Relaxed structures from a DFT study of the asymmetric 54.0° grain boundary (-2 -11 8)/(-4 -1 2) (Σ63) in L12 Al3Sc

They can include metastable forms and reference structures, such as a clean host or a free molecule. Learned potentials proposed many of the starting structures, and made any amorphous part.

A form of the boundary (330 Al and 110 Sc atoms), relaxed in r2SCAN:
440
Lattice="15.2907 0 0.0008 7.6453 15.0152 0.0132 0.1449 -1.306 33.7232" pbc="T T T"
Sc 2.187 2.788 0.082
Al 9.83 2.781 0.151
Al 8.187 13.071 0.32
Al 15.837 13.064 0.312
Al 14.206 8.339 0.414
Al 4.92 3.617 0.548
Sc 6.547 8.346 0.493
Al 12.569 3.611 0.584
Sc 10.922 13.907 0.721
Al 18.571 13.9 0.795
Al 9.275 9.173 0.929
Al 16.925 9.178 0.914
Al 15.293 4.451 1
Sc 7.642 4.45 1.054
Al 13.657 14.744 1.177
Al 21.291 14.731 1.221
Sc 12.01 10.007 1.325
Al 2.733 5.287 1.433
Al 19.666 10.011 1.411
Al 10.376 5.284 1.495
Al 1.089 0.554 1.618
Sc 8.745 0.554 1.627
Al 14.753 10.846 1.774
Al 5.467 6.133 1.947
Sc 13.107 6.112 1.903
Al 7.09 10.83 1.858
Al 3.82 1.392 2.046
Al 11.464 1.39 2.105
Al 9.815 11.678 2.249
Al 15.84 6.946 2.344
Sc 17.472 11.686 2.284
Al 8.177 6.956 2.426
Al 6.564 2.23 2.521
Sc 14.194 2.227 2.526
Al 12.566 12.517 2.655
Al 10.929 7.784 2.839
Sc 18.569 7.771 2.834
Al 20.197 12.487 2.775
Al 1.641 3.053 2.891
Al 9.281 3.05 2.992
Al 13.695 8.624 3.202
Sc 7.631 13.333 3.171
Al 15.3 13.367 3.154
Sc 4.361 3.909 3.332
Al 12.021 3.909 3.441
Al 6.005 8.619 3.389
Al 10.382 14.179 3.551
Al 18.004 14.191 3.653
Al 14.726 4.745 3.835
Sc 8.738 9.425 3.787
Al 16.413 9.463 3.774
Al 7.094 4.731 3.882
Sc 5.472 0.013 3.982
Al 13.084 -0.015 4.059
Al 11.461 10.316 4.122
Al 17.462 5.553 4.234
Sc 9.825 5.562 4.304
Al 19.135 10.261 4.265
Al 0.542 0.8 4.453
Al 8.183 0.825 4.494
Sc 14.219 11.13 4.587
Al 4.937 6.397 4.81
Al 12.568 6.401 4.792
Al 6.551 11.074 4.765
Al 3.314 1.686 4.86
Sc 10.93 1.708 4.921
Al 9.248 11.954 5.089
Al 16.9 11.955 5.145
Sc 15.32 7.224 5.182
Al 6.026 2.529 5.321
Al 13.649 2.501 5.36
Al 7.659 7.224 5.367
Al 12.054 12.823 5.439
Sc 16.368 3.293 5.646
Al 18.036 8.025 5.64
Al 8.639 3.221 5.743
Al 10.441 7.996 5.735
Sc 19.622 12.781 5.65
Al 13.094 8.892 5.824
Al 14.764 13.678 6.007
Al 3.792 4.202 6.117
Al 7.099 13.611 6.055
Al 11.594 4.237 6.288
Sc 9.893 14.487 6.379
Sc 5.455 8.794 6.482
Al 9.628 -0.239 6.615
Sc 6.596 4.973 6.733
Al 14.153 5.082 6.748
Al 5.094 0.415 6.785
Al 15.681 9.596 6.812
Al 8.237 9.663 6.75
Al 12.548 0.354 6.884
Sc 10.905 10.639 6.886
Al 16.937 5.708 7.034
Al 18.389 10.451 6.994
Al 9.425 5.683 7.168
Al 15.338 1.056 7.339
Al 13.651 11.278 7.47
Al 6.263 11.38 7.545
Al 2.674 2.045 7.699
Sc 16.302 12.235 7.99
Al 8.8 12.331 8.01
Al 5.084 3.117 8.071
Al 11.702 13.257 8.147
Sc 13.234 2.798 8.238
Sc 9.918 2.762 8.266
Al 15.907 3.562 8.308
Al 14.783 7.188 8.347
Al 12.504 8.673 8.261
Al 18.89 13.401 8.277
Al 9.955 7.991 8.444
Sc 17.582 8.031 8.407
Al 7.305 7.073 8.589
Al 7.177 1.692 8.767
Al 4.56 6.092 8.886
Sc 21.775 13.936 9.015
Sc 12.051 5.914 9.096
Al 1.71 -0.09 9.407
Al 11.815 0.803 9.402
Sc 19.633 11.051 9.45
Al 9.229 0.03 9.492
Sc 4.442 0.82 9.453
Al 12.012 11.003 9.531
Al 17.107 5.401 9.693
Al 9.427 10.276 9.675
Al 9.326 5.237 9.775
Al 6.654 9.437 9.896
Al 14.294 14.116 9.925
Al 17.07 10.227 9.955
Sc 6.619 4.371 10.119
Al 14.349 4.574 10.141
Sc 14.375 9.474 10.183
Al 3.891 3.494 10.542
Al 11.499 3.501 10.556
Al 19.264 8.539 10.602
Al 11.551 8.521 10.719
Al 11.456 13.462 10.765
Al 19.272 13.523 10.844
Sc 16.44 2.7 10.948
Al 8.766 12.684 10.943
Al 8.791 2.7 10.971
Al 16.47 7.736 11.039
Sc 8.788 7.774 11.088
Sc 16.494 12.679 11.153
Al 13.706 1.742 11.331
Al 6.104 6.892 11.423
Al 6.112 1.838 11.484
Al 13.731 6.899 11.451
Al 21.419 11.947 11.473
Al 13.743 11.885 11.574
Sc 3.408 6.041 11.88
Al 11.008 6.024 11.897
Al 3.308 1.021 11.951
Sc 10.909 1.019 12.008
Sc 10.995 11.023 12.098
Al 18.663 11.032 12.065
Al 0.552 0.136 12.199
Al 8.229 0.181 12.354
Al 8.242 5.218 12.371
Al 15.93 5.218 12.352
Al 8.253 10.246 12.355
Al 15.908 10.219 12.481
Al 5.533 4.352 12.797
Sc 13.192 4.352 12.801
Sc 5.571 9.385 12.821
Sc 13.176 14.379 12.838
Al 20.863 14.404 12.848
Al 13.205 9.37 12.883
Al 2.791 3.545 13.241
Al 10.443 3.548 13.246
Al 10.441 8.533 13.321
Al 18.116 8.535 13.287
Al 10.421 13.546 13.316
Al 18.087 13.552 13.361
Sc 7.726 2.698 13.706
Al 15.363 2.686 13.663
Al 7.709 7.713 13.729
Sc 15.374 7.698 13.73
Sc 7.732 12.704 13.751
Al 15.365 12.716 13.79
Al 12.636 1.856 14.144
Al 4.979 1.872 14.156
Al 5.001 6.871 14.156
Al 12.64 6.867 14.152
Al 12.656 11.882 14.228
Al 20.299 11.893 14.191
Sc 2.236 1.033 14.592
Al 9.892 1.033 14.634
Sc 9.901 6.043 14.612
Al 17.566 6.045 14.604
Al 9.889 11.048 14.681
Sc 17.562 11.051 14.682
Al 14.812 0.194 15.039
Al 14.823 5.195 15.043
Al 7.164 0.197 15.069
Al 7.167 5.206 15.051
Al 7.175 10.208 15.09
Al 14.822 10.201 15.109
Sc 4.436 4.371 15.502
Al 12.093 4.371 15.492
Sc 12.086 9.366 15.542
Al 19.747 9.371 15.533
Al 12.084 14.38 15.515
Sc 19.73 14.385 15.553
Al 9.357 3.543 15.942
Al 16.997 3.537 15.931
Al 9.354 8.538 15.998
Al 17.015 8.531 15.978
Al 9.346 13.547 15.974
Al 17.001 13.538 16.008
Al 6.621 2.702 16.383
Sc 14.277 2.69 16.371
Sc 6.626 7.703 16.424
Al 14.273 7.694 16.416
Sc 14.271 12.702 16.445
Al 21.916 12.704 16.431
Al 3.887 1.867 16.825
Al 11.544 1.87 16.843
Al 11.541 6.869 16.862
Al 19.187 6.869 16.863
Al 11.539 11.868 16.881
Al 19.196 11.871 16.899
Al 1.167 1.034 17.294
Sc 8.811 1.036 17.279
Al 8.809 6.044 17.308
Sc 16.456 6.035 17.3
Al 16.462 11.036 17.342
Sc 8.805 11.048 17.354
Al 6.081 0.2 17.716
Al 6.067 5.207 17.746
Al 13.728 5.2 17.726
Al 13.736 0.191 17.75
Al 6.085 10.201 17.793
Al 13.726 10.195 17.782
Sc 3.353 -0.647 18.171
Al 10.999 -0.642 18.209
Al 3.336 4.367 18.192
Sc 10.997 4.372 18.182
Al 10.99 9.367 18.233
Sc 18.647 9.367 18.222
Al 8.261 3.537 18.615
Al 15.908 3.53 18.635
Al 8.259 8.543 18.682
Al 15.915 8.532 18.674
Al 8.271 13.544 18.686
Al 15.919 13.541 18.655
Sc 5.52 2.687 19.043
Al 13.194 2.69 19.043
Al 5.517 7.693 19.12
Sc 13.181 7.695 19.113
Al 13.19 12.705 19.09
Sc 20.847 12.705 19.132
Al 2.784 1.845 19.534
Al 10.426 1.856 19.496
Al 10.443 6.871 19.572
Al 18.082 6.867 19.568
Al 10.447 11.882 19.581
Al 18.104 11.866 19.568
Al 7.718 1.022 19.934
Sc 15.35 1.034 19.973
Sc 7.708 6.04 19.995
Al 15.374 6.025 19.995
Sc 15.357 11.04 20.018
Al 7.72 11.052 20.061
Al 4.995 0.186 20.364
Al 12.662 0.191 20.409
Al 4.966 5.203 20.437
Al 12.641 5.205 20.404
Al 12.64 10.19 20.478
Al 20.291 10.193 20.483
Al 9.878 4.368 20.841
Al 2.22 -0.666 20.877
Sc 9.907 -0.641 20.886
Sc 17.512 4.353 20.903
Sc 9.891 9.386 20.923
Al 17.549 9.386 20.927
Al 7.175 3.519 21.244
Al 14.829 3.492 21.369
Al 7.153 8.52 21.373
Al 14.84 8.52 21.353
Al 14.854 13.557 21.371
Al 22.531 13.602 21.525
Sc 12.088 2.715 21.627
Al 4.419 2.706 21.659
Sc 12.174 12.719 21.716
Al 12.074 7.714 21.828
Sc 19.674 7.697 21.844
Al 19.774 12.717 21.774
Al 9.339 1.853 22.15
Al 16.97 11.9 22.241
Al 1.663 1.791 22.251
Al 9.351 6.839 22.273
Al 16.978 6.846 22.301
Al 9.377 11.996 22.393
Sc 6.589 1.059 22.571
Sc 14.295 5.964 22.636
Al 6.612 6.002 22.685
Al 14.316 1.054 22.782
Sc 6.643 11.038 22.776
Al 14.291 11.038 22.753
Al 3.81 0.215 22.88
Al 11.627 0.276 22.959
Al 11.532 5.217 23.005
Al 3.818 5.199 23.122
Al 11.584 10.237 23.169
Al 19.191 10.244 23.182
Sc 8.708 4.264 23.541
Al 8.734 9.164 23.583
Sc 16.463 9.367 23.606
Al 8.789 -0.378 23.8
Al 6.013 3.511 23.77
Al 16.429 4.301 23.828
Al 13.756 8.501 23.949
Al 13.656 3.462 24.049
Al 5.975 8.337 24.031
Al 11.07 2.735 24.193
Al 13.853 13.708 24.233
Sc 3.449 2.687 24.275
Al 11.267 12.935 24.323
Sc 18.641 12.918 24.271
Al 21.373 13.828 24.317
Sc 11.031 7.824 24.628
Sc 1.307 -0.198 24.71
Al 18.522 7.646 24.839
Al 15.906 12.046 24.957
Al 15.777 6.665 25.136
Sc 5.501 5.707 25.317
Al 13.128 5.747 25.28
Al 4.193 0.337 25.447
Al 8.299 6.55 25.377
Al 7.176 10.176 25.416
Al 10.579 5.065 25.463
Sc 9.849 10.94 25.486
Sc 13.165 10.976 25.458
Al 11.381 0.481 25.578
Al 14.282 1.407 25.715
Sc 6.781 1.503 25.735
Al 17.999 10.621 25.653
Al 20.408 11.693 26.025
Al 16.82 2.358 26.179
Al 9.432 2.46 26.255
Al 7.744 12.682 26.386
Al 13.657 8.055 26.556
Al 4.694 3.287 26.73
Al 6.145 8.03 26.691
Sc 12.177 3.099 26.838
Al 10.534 13.384 26.84
Al 7.402 4.142 26.912
Al 17.989 13.322 26.94
Al 14.845 4.075 26.974
Al 8.929 8.656 26.977
Sc 16.486 8.765 26.992
Al 5.809 -1.039 27.096
Sc 17.627 4.944 27.242
Sc 13.19 -0.749 27.346
Al 11.488 9.501 27.437
Al 19.29 9.536 27.607
Al 8.319 0.06 27.717
Al 15.984 0.127 27.669
Al 9.988 4.846 27.901
Al 12.641 5.742 27.989
Al 14.443 10.517 27.981
Sc 3.461 0.957 28.074
Al 5.046 5.713 28.084
Sc 6.714 10.444 28.078
Al 11.028 0.915 28.285
Al 15.424 6.514 28.357
Al 9.434 11.237 28.364
Al 17.057 11.209 28.403
Sc 7.762 6.514 28.542
Al 6.183 1.783 28.58
Al 13.835 1.784 28.635
Sc 12.153 12.03 28.803
Al 10.514 7.337 28.933
Al 18.145 7.341 28.914
Al 19.768 12.052 28.865
Al 16.532 2.664 28.959
Sc 8.863 2.608 29.137
Al 14.899 12.913 29.231
Al 22.541 12.938 29.272
Sc 13.258 8.176 29.421
Al 3.948 3.477 29.459
Al 5.62 8.185 29.49
Al 11.621 3.422 29.602
Sc 17.611 13.725 29.742
Al 9.999 13.753 29.665
Al 15.989 9.007 29.842
Sc 14.345 4.313 29.937
Al 8.356 8.993 29.89
Al 6.67 4.275 29.95
Al 5.078 -0.453 30.071
Al 12.701 -0.441 30.173
Al 17.078 5.119 30.335
Al 11.061 9.829 30.283
Sc 18.722 9.829 30.392
Al 9.388 5.114 30.523
Al 7.783 0.371 30.571
Sc 15.452 0.405 30.553
Al 13.801 10.688 30.733
Al 21.442 10.685 30.833
Al 2.885 1.251 30.95
Sc 4.514 5.967 30.89
Al 12.154 5.954 30.886
Al 10.516 1.221 31.069
Sc 8.889 11.511 31.198
Al 16.518 11.508 31.204
Al 14.905 6.782 31.298
Sc 5.611 2.051 31.44
Al 7.242 6.792 31.381
Al 13.268 2.06 31.475
Al 11.619 12.348 31.619
Al 19.263 12.346 31.679
Sc 9.976 7.626 31.821
Al 17.616 7.605 31.778
Al 15.993 2.908 31.866
Al 8.33 2.892 31.95
Sc 14.337 13.184 32.097
Al 21.994 13.184 32.107
Al 12.707 8.454 32.23
Al 3.417 3.727 32.313
Al 20.35 8.451 32.291
Sc 11.072 3.731 32.399
Al 1.792 -0.993 32.504
Al 9.425 -1.006 32.547
Al 7.789 9.287 32.725
Sc 15.441 9.288 32.67
Al 6.158 4.56 32.81
Al 13.808 4.565 32.795
Al 4.511 -0.162 32.929
Sc 12.161 -0.169 33.003
Al 10.514 10.127 33.141
Sc 16.536 5.392 33.231
Al 18.163 10.121 33.176
Al 8.877 5.399 33.31
Al 7.246 0.674 33.413
Al 14.896 0.667 33.404
Sc 20.895 10.95 33.643
Al 13.253 10.957 33.574
Al 3.968 6.202 33.723
Al 11.613 6.202 33.723

A form of the boundary (330 Al and 110 Sc atoms), relaxed in r2SCAN:
440
Lattice="15.2907 0 0.0089 7.6453 15.0152 -0.0068 -1.2159 2.7825 33.5958" pbc="T T T"
Al 3.823 7.508 0
Al 11.468 7.508 0
Al 2.176 2.786 0.136
Sc 9.822 2.797 0.181
Al 8.195 13.059 0.303
Al 15.846 13.06 0.275
Sc 14.199 8.342 0.416
Al 6.557 8.334 0.466
Al 4.904 3.625 0.607
Al 12.556 3.618 0.609
Al 10.918 13.891 0.733
Sc 18.575 13.907 0.748
Al 9.287 9.165 0.912
Al 16.937 9.168 0.873
Sc 15.282 4.459 1.035
Al 7.645 4.458 1.079
Al 13.636 14.735 1.176
Al 21.301 14.75 1.195
Al 12.012 9.998 1.331
Sc 19.673 10.003 1.338
Al 2.726 5.294 1.486
Al 10.374 5.284 1.519
Sc 1.087 0.561 1.608
Al 8.741 0.569 1.615
Al 7.111 10.835 1.794
Al 14.746 10.826 1.761
Al 13.097 6.122 1.936
Sc 5.459 6.114 1.973
Al 3.812 1.387 2.068
Al 11.457 1.411 2.115
Sc 9.823 11.675 2.242
Al 17.489 11.673 2.206
Al 8.192 6.934 2.442
Al 15.837 6.955 2.37
Sc 6.538 2.236 2.525
Al 14.2 2.237 2.544
Al 12.553 12.498 2.633
Al 20.226 12.521 2.668
Al 18.575 7.784 2.838
Al 1.64 3.07 2.945
Sc 10.915 7.76 2.87
Al 9.284 3.083 3.046
Sc 15.296 13.342 3.042
Al 7.653 13.369 3.146
Al 6.017 8.604 3.312
Al 13.652 8.607 3.258
Al 4.355 3.911 3.457
Sc 12.013 3.898 3.465
Al 10.345 14.192 3.559
Al 18.036 14.196 3.568
Sc 16.404 9.443 3.712
Al 8.744 9.434 3.759
Al 14.735 4.747 3.863
Al 7.107 4.713 3.956
Al 13.097 15.016 3.987
Sc 20.755 15.036 4.004
Al 19.133 10.282 4.129
Al 11.447 10.254 4.175
Sc 17.475 5.576 4.336
Al 8.265 0.856 4.361
Al 0.532 0.846 4.493
Al 9.829 5.529 4.453
Sc 6.57 11.125 4.618
Al 14.197 11.086 4.55
Al 4.902 6.363 4.842
Al 12.524 6.386 4.816
Sc 3.256 1.673 4.868
Al 10.955 1.695 5.002
Al 16.956 11.981 4.985
Al 9.276 11.963 5.064
Al 15.302 7.24 5.198
Al 5.929 2.575 5.349
Sc 7.637 7.22 5.306
Al 13.7 2.464 5.45
Sc 11.984 12.747 5.434
Al 19.678 12.827 5.457
Al 16.364 3.324 5.632
Al 18.011 8.037 5.736
Al 10.375 8.034 5.784
Al 14.752 13.528 5.76
Sc 8.741 3.295 6.026
Al 7.132 13.699 6.027
Al 5.448 8.928 6.119
Sc 13.118 8.896 6.098
Sc 17.445 14.501 6.415
Al 3.692 4.072 6.492
Al 11.495 4.104 6.462
Al 15.855 9.768 6.518
Al 9.704 14.544 6.465
Al 8.254 9.76 6.599
Al 6.432 4.916 6.742
Sc 14.162 5.07 6.663
Al 7.374 0.947 6.804
Al 12.408 15.225 6.761
Sc 18.582 10.559 6.876
Al 20.326 15.245 6.892
Al 10.952 10.508 7.091
Al 9.483 5.791 7.318
Al 16.926 5.773 7.297
Al 6.029 11.427 7.429
Al 13.625 11.384 7.383
Sc 4.374 6.669 7.688
Al 16.411 12.263 7.717
Al 12.022 6.739 7.768
Al 2.666 1.772 7.923
Sc 8.801 12.255 7.911
Al 14.81 7.67 7.969
Al 7.009 7.807 8.006
Al 15.712 3.172 8.101
Al 10.636 1.751 8.179
Al 11.513 12.994 8.152
Al 19.212 12.964 8.173
Sc 5.535 2.487 8.285
Al 13.199 2.489 8.256
Sc 14.25 13.902 8.413
Sc 9.771 8.333 8.79
Al 17.483 8.173 8.901
Sc 7.616 15.429 8.949
Al 4.954 9.33 9.072
Al 8.153 1.249 9.16
Al 12.581 9.373 9.214
Sc 7.56 5.485 9.292
Al 7.511 10.243 9.286
Sc 15.359 10.291 9.337
Al 15.197 5.462 9.379
Al 12.581 4.754 9.544
Al 18.119 10.815 9.579
Al 20.14 14.88 9.645
Al 12.122 15.097 9.653
Al 4.937 4.741 9.815
Al 9.783 3.848 9.905
Sc 2.239 3.931 10.074
Al 9.726 13.875 10.074
Sc 17.335 13.887 10.106
Al 6.979 12.94 10.315
Al 14.73 2.986 10.589
Al 14.622 7.923 10.634
Al 7.048 3.134 10.673
Al 7.131 7.991 10.652
Al 11.942 7.183 10.809
Al 14.779 12.84 10.813
Sc 12.007 12.251 10.863
Al 4.363 2.328 11.018
Sc 11.955 2.288 10.987
Sc 4.307 7.211 10.979
Al 19.679 12.38 11.03
Al 9.223 11.305 11.243
Al 1.612 1.33 11.337
Al 16.871 6.395 11.416
Al 9.306 6.458 11.356
Al 9.288 1.412 11.559
Al 16.812 11.415 11.679
Sc 14.177 15.516 11.716
Al 21.811 15.507 11.79
Al 6.516 5.564 11.941
Sc 6.418 10.526 11.898
Al 14.099 10.456 11.88
Sc 14.14 5.501 11.976
Al 11.344 9.664 12.099
Al 11.415 4.757 12.278
Al 19.018 9.757 12.297
Al 11.4 14.722 12.297
Al 19.058 14.758 12.313
Al 3.768 4.739 12.355
Al 8.71 8.903 12.727
Al 1.059 3.869 12.776
Sc 8.738 3.93 12.792
Sc 16.319 8.865 12.782
Sc 8.677 13.863 12.774
Al 16.33 13.895 12.832
Al 5.973 3.039 13.235
Al 13.613 3.025 13.228
Al 13.57 8.033 13.229
Al 5.934 8.068 13.236
Al 5.976 13.063 13.22
Al 13.577 13.054 13.232
Al 10.873 12.204 13.598
Sc 3.215 2.201 13.652
Al 10.893 2.253 13.696
Al 3.216 7.242 13.663
Sc 10.881 7.223 13.663
Sc 18.539 12.258 13.741
Al 0.494 1.373 14.075
Al 8.128 1.39 14.114
Al 8.156 6.421 14.1
Al 15.8 6.376 14.128
Al 8.135 11.374 14.073
Al 15.762 11.376 14.182
Sc 13.026 10.532 14.544
Al 13.066 15.56 14.523
Sc 20.706 15.564 14.547
Al 13.039 5.547 14.59
Sc 5.414 5.571 14.572
Al 5.4 10.554 14.571
Al 2.677 4.711 15.004
Al 10.334 4.734 15.026
Al 10.313 9.716 14.958
Al 17.961 9.72 15.026
Al 10.325 14.713 14.988
Al 17.971 14.749 15.025
Al 7.604 3.888 15.456
Sc 15.239 3.873 15.453
Sc 7.59 8.902 15.463
Al 15.23 8.879 15.468
Al 7.598 13.895 15.451
Sc 15.235 13.895 15.488
Al 4.866 3.037 15.885
Al 12.51 3.052 15.929
Al 4.859 8.059 15.913
Al 12.497 8.052 15.906
Al 12.498 13.048 15.884
Al 20.168 13.074 15.915
Al 2.129 2.201 16.337
Sc 9.782 12.209 16.312
Sc 9.776 2.223 16.371
Al 9.783 7.23 16.357
Sc 17.42 7.209 16.352
Al 17.422 12.225 16.373
Al 7.061 6.395 16.794
Al 14.688 6.376 16.808
Al 7.052 11.397 16.791
Al 14.679 11.377 16.804
Al 7.047 16.394 16.792
Al 14.693 16.394 16.792
Al 4.317 5.548 17.225
Al 11.957 10.543 17.242
Sc 4.32 10.564 17.247
Sc 11.963 15.55 17.227
Sc 11.958 5.564 17.286
Al 19.611 15.571 17.261
Al 1.572 4.699 17.683
Al 9.241 4.724 17.715
Al 9.242 9.721 17.692
Al 16.881 9.714 17.685
Al 9.23 14.721 17.67
Al 16.873 14.735 17.713
Sc 6.505 3.877 18.111
Al 14.142 3.878 18.148
Al 6.509 8.894 18.131
Sc 14.15 8.871 18.136
Sc 6.5 13.9 18.145
Al 14.135 13.884 18.142
Al 3.769 3.023 18.574
Al 11.415 3.06 18.61
Al 3.778 8.053 18.572
Al 11.426 8.056 18.64
Al 11.406 13.038 18.573
Al 19.063 13.062 18.595
Al 16.34 7.218 19.028
Al 8.701 12.226 19.009
Sc 16.326 12.201 19.026
Sc 1.034 2.208 19.052
Al 8.674 2.213 19.076
Sc 8.714 7.241 19.055
Al 5.978 6.397 19.417
Al 13.605 6.399 19.525
Al 5.939 11.396 19.471
Al 13.583 11.352 19.498
Al 13.612 16.383 19.484
Al 21.246 16.399 19.524
Sc 3.2 5.514 19.857
Sc 10.858 10.55 19.936
Al 18.524 10.531 19.936
Al 10.847 15.52 19.903
Sc 18.524 15.571 19.947
Al 10.867 5.568 20.001
Al 8.162 4.719 20.366
Al 15.764 4.71 20.379
Al 8.169 9.74 20.369
Al 15.805 9.704 20.363
Al 8.127 14.747 20.371
Al 15.767 14.734 20.364
Al 5.41 3.878 20.767
Sc 13.062 3.909 20.824
Sc 5.421 8.908 20.817
Sc 13.002 13.842 20.806
Al 20.681 13.903 20.822
Al 13.029 8.869 20.871
Al 17.972 13.033 21.243
Al 2.682 3.014 21.286
Al 10.34 3.051 21.302
Al 2.722 8.015 21.301
Al 10.325 13.016 21.32
Al 10.396 8.108 21.5
Sc 7.599 12.271 21.623
Sc 15.322 7.246 21.701
Al 7.641 7.317 21.719
Al 15.224 12.209 21.658
Al -0.072 2.265 21.809
Sc 7.563 2.257 21.882
Al 4.928 6.357 21.919
Al 12.452 16.36 22.04
Al 12.434 11.315 22.242
Al 4.869 11.378 22.183
Al 20.128 16.442 22.262
Al 12.517 6.468 22.356
Al 2.061 5.393 22.569
Sc 17.433 10.561 22.62
Al 17.376 15.445 22.58
Sc 9.785 15.485 22.611
Sc 9.733 5.522 22.736
Al 6.961 4.932 22.785
Al 9.798 10.589 22.79
Al 14.609 9.781 22.946
Al 14.691 14.638 22.925
Al 7.118 9.85 22.965
Al 7.01 14.786 23.01
Al 14.76 4.832 23.283
Sc 4.405 3.885 23.492
Al 12.014 3.897 23.524
Sc 19.501 13.841 23.524
Al 11.956 13.924 23.694
Al 16.802 13.031 23.783
Al 9.618 2.675 23.946
Al 1.6 2.893 23.953
Al 3.621 6.957 24.02
Al 9.158 13.018 24.055
Al 6.543 12.31 24.22
Sc 6.381 7.482 24.262
Al 14.229 7.53 24.312
Sc 14.18 12.287 24.306
Al 9.159 8.399 24.384
Al 13.587 16.523 24.439
Al 16.785 8.443 24.526
Sc 14.124 2.343 24.65
Al 4.257 9.599 24.697
Sc 11.968 9.44 24.809
Sc 7.49 3.871 25.186
Al 8.541 15.284 25.343
Sc 16.205 15.286 25.314
Al 2.528 4.809 25.425
Al 10.227 4.778 25.446
Al 11.104 16.021 25.42
Al 6.028 14.6 25.498
Al 14.731 9.965 25.593
Al 6.93 10.102 25.63
Sc 12.939 5.518 25.687
Al 19.074 16.001 25.675
Al 9.718 11.033 25.831
Al 5.329 5.509 25.882
Sc 17.366 11.103 25.911
Al 15.71 6.346 26.169
Al 8.115 6.388 26.216
Al 4.813 11.999 26.302
Al 12.256 11.981 26.281
Al 10.788 7.264 26.508
Al 1.414 2.528 26.706
Sc 3.158 7.213 26.723
Al 9.332 2.548 26.837
Al 14.366 16.825 26.795
Sc 7.578 12.703 26.935
Al 15.308 12.857 26.856
Al 13.485 8.012 27
Al 12.036 3.229 27.134
Al 5.884 8.004 27.081
Al 10.245 13.669 27.137
Al 18.048 13.7 27.107
Sc 4.294 3.271 27.184
Al 16.291 8.845 27.48
Sc 8.622 8.877 27.501
Al 14.608 4.073 27.572
Sc 12.999 14.478 27.573
Al 6.988 4.244 27.838
Al 11.365 9.739 27.814
Al 3.729 9.736 27.863
Al 5.375 14.449 27.966
Al 2.061 4.946 28.142
Al 8.039 15.309 28.149
Sc 9.756 5.025 28.165
Al 15.81 15.197 28.249
Sc 14.103 10.553 28.292
Al 6.437 10.532 28.4
Al 12.464 5.809 28.535
Al 4.783 5.792 28.613
Al 10.785 16.077 28.597
Sc 18.484 16.099 28.731
Al 9.216 11.386 28.782
Al 16.838 11.41 28.757
Sc 15.17 6.647 28.981
Al 7.543 6.686 29.048
Al 11.911 12.244 29.145
Al 21.208 16.927 29.105
Al 13.475 16.917 29.238
Sc 4.265 12.196 29.263
Al 10.293 7.518 29.424
Al 2.607 7.49 29.47
Sc 0.984 2.737 29.595
Al 8.643 2.757 29.612
Al 14.633 13.059 29.642
Al 7.005 13.026 29.736
Al 12.996 8.339 29.839
Sc 5.336 8.33 29.886
Al 3.704 3.576 30.031
Al 11.395 3.581 30.04
Sc 9.727 13.874 30.134
Al 17.385 13.861 30.142
Al 8.087 9.166 30.34
Al 15.723 9.168 30.287
Al 14.086 4.404 30.453
Sc 6.444 4.43 30.556
Al 12.456 14.69 30.553
Sc 10.825 10.012 30.729
Al 20.1 14.703 30.654
Al 3.164 9.988 30.76
Al 1.514 5.251 30.931
Al 9.187 5.275 30.965
Al 7.539 15.535 31.054
Sc 15.202 15.536 31.073
Al 5.903 10.818 31.229
Al 13.548 10.838 31.156
Al 4.251 6.099 31.393
Sc 11.916 6.097 31.356
Al 10.283 16.362 31.484
Al 17.927 16.386 31.53
Sc 16.281 11.658 31.625
Al 8.643 11.65 31.663
Al 6.994 6.947 31.838
Al 14.629 6.937 31.804
Al 12.999 17.203 31.983
Sc 20.652 17.211 31.991
Al 11.366 12.489 32.079
Al 19.014 12.478 32.113
Sc 2.066 7.769 32.26
Al 9.728 7.775 32.267
Al 0.439 3.023 32.404
Al 8.104 3.037 32.422
Al 14.095 13.314 32.52
Sc 6.458 13.313 32.564
Al 4.802 8.605 32.725
Al 12.452 8.608 32.686
Sc 3.165 3.865 32.85
Al 10.822 3.881 32.866
Al 16.836 14.147 32.992
Al 9.184 14.155 32.989
Al 15.183 9.438 33.132
Sc 7.54 9.431 33.182
Al 5.894 4.712 33.324
Al 13.545 4.713 33.296
Sc 11.917 14.975 33.418
Al 19.563 14.987 33.462
